Relaxed surfaces of Co2NiPt3 (P-3m1)

Miller indices refer to the conventional cell with roughly a = 5.3 Å, c = 6.5 Å. A slab's termination, or an adsorbate's site, needn't be the most stable one. Unless it was free, the lattice is the bulk crystal's, which may come from another functional.

A (0001) slab (8 Co, 4 Ni and 12 Pt atoms, net moment 23.1 μB), relaxed in r2SCAN:
24
Lattice="5.3228 0 0 -2.6614 4.6097 0 0 0 24.9321" pbc="T T F"
Pt 0 1.537 7.106
Pt -1.331 3.841 7.106
Pt 1.331 3.841 7.106
Ni 2.661 1.537 7.181
Co 0 0 9.19
Co 2.661 0.006 9.187
Co 1.336 2.302 9.187
Co 3.987 2.302 9.187
Pt 1.337 0.772 11.284
Pt 3.986 0.772 11.284
Ni 0 3.073 11.269
Pt 2.661 3.066 11.284
Pt 0 1.544 13.648
Pt -1.324 3.838 13.648
Pt 1.324 3.838 13.648
Ni 2.661 1.537 13.663
Co 0 0 15.743
Co -1.326 2.308 15.745
Co 1.326 2.308 15.745
Co 0 4.604 15.745
Pt 1.331 0.768 17.827
Pt 3.992 0.768 17.827
Ni 0 3.073 17.751
Pt 2.661 3.073 17.827
